Relaxed structures: Rb2ZnGeSe4

The Zn and Ge atoms of Rb2ZnGeSe4 were arranged in different patterns on the sites that they share. All patterns used one cell of 16 atoms with 4 of these sites, and the atoms and the lattice relaxed.

Rb2ZnGeSe4 (I-42m), relaxed in HSE06 (VASP):
{"group": "I-42m", "cell": {"a": 8.359, "c": 6.658}, "sites": [["Ge", "2b", 0, 0, 0.5], ["Rb", "4c", 0, 0.5, 0], ["Se", "8i", 0.1522, 0.1522, 0.2666], ["Zn", "2a", 0, 0, 0]]}

Rb2ZnGeSe4 (I-42m), relaxed in PBEsol (Quantum ESPRESSO):
{"group": "I-42m", "cell": {"a": 8.147, "c": 6.571}, "sites": [["Ge", "2b", 0, 0, 0.5], ["Rb", "4c", 0, 0.5, 0], ["Se", "8i", 0.157, 0.157, 0.2626], ["Zn", "2a", 0, 0, 0]]}

Rb2ZnGeSe4 (I-42m), relaxed in BEEF-vdW (VASP):
{"group": "I-42m", "cell": {"a": 8.484, "c": 6.79}, "sites": [["Ge", "2b", 0, 0, 0.5], ["Rb", "4c", 0, 0.5, 0], ["Se", "8i", 0.1525, 0.1525, 0.2655], ["Zn", "2a", 0, 0, 0]]}

Rb2ZnGeSe4 (P4/nbm), relaxed in PBEsol (Quantum ESPRESSO):
{"group": "P4/nbm", "origin": 2, "cell": {"a": 8.139, "c": 6.592}, "sites": [["Ge", "2d", 0.25, 0.75, 0.5], ["Rb", "2a", 0.25, 0.25, 0], ["Rb", "2b", 0.25, 0.25, 0.5], ["Se", "8m", 0.0935, 0.5935, 0.739], ["Zn", "2c", 0.25, 0.75, 0]]}

Rb2ZnGeSe4 (P4/nbm), relaxed in r2SCAN (VASP):
{"group": "P4/nbm", "origin": 2, "cell": {"a": 8.291, "c": 6.639}, "sites": [["Ge", "2d", 0.25, 0.75, 0.5], ["Rb", "2a", 0.25, 0.25, 0], ["Rb", "2b", 0.25, 0.25, 0.5], ["Se", "8m", 0.0966, 0.5966, 0.7377], ["Zn", "2c", 0.25, 0.75, 0]]}

Rb2ZnGeSe4 (P4/nbm), relaxed in BEEF-vdW (VASP):
{"group": "P4/nbm", "origin": 2, "cell": {"a": 8.484, "c": 6.802}, "sites": [["Ge", "2d", 0.25, 0.75, 0.5], ["Rb", "2a", 0.25, 0.25, 0], ["Rb", "2b", 0.25, 0.25, 0.5], ["Se", "8m", 0.098, 0.598, 0.7366], ["Zn", "2c", 0.25, 0.75, 0]]}

Rb2ZnGeSe4 (P42/mcm), unstable to distortion according to a learned potential, relaxed in PBEsol (Quantum ESPRESSO):
{"group": "P4_2/mcm", "cell": {"a": 8.069, "c": 6.447}, "sites": [["Ge", "2d", 0.5, 0.5, 0.25], ["Rb", "4e", 0, 0.5, 0.25], ["Se", "4i", 0.3401, 0.3401, 0], ["Se", "4j", 0.1681, 0.1681, 0.5], ["Zn", "2b", 0, 0, 0.25]]}

Rb2ZnGeSe4 (P42/mcm), unstable to distortion according to a learned potential, relaxed in r2SCAN (VASP):
{"group": "P4_2/mcm", "cell": {"a": 8.213, "c": 6.509}, "sites": [["Ge", "2d", 0.5, 0.5, 0.25], ["Rb", "4e", 0, 0.5, 0.25], ["Se", "4i", 0.3445, 0.3445, 0], ["Se", "4j", 0.1656, 0.1656, 0.5], ["Zn", "2b", 0, 0, 0.25]]}

Rb2ZnGeSe4 (P42/mcm), unstable to distortion according to a learned potential, relaxed in BEEF-vdW (VASP):
{"group": "P4_2/mcm", "cell": {"a": 8.392, "c": 6.679}, "sites": [["Ge", "2d", 0.5, 0.5, 0.25], ["Rb", "4e", 0, 0.5, 0.25], ["Se", "4i", 0.3446, 0.3446, 0], ["Se", "4j", 0.1643, 0.1643, 0.5], ["Zn", "2b", 0, 0, 0.25]]}
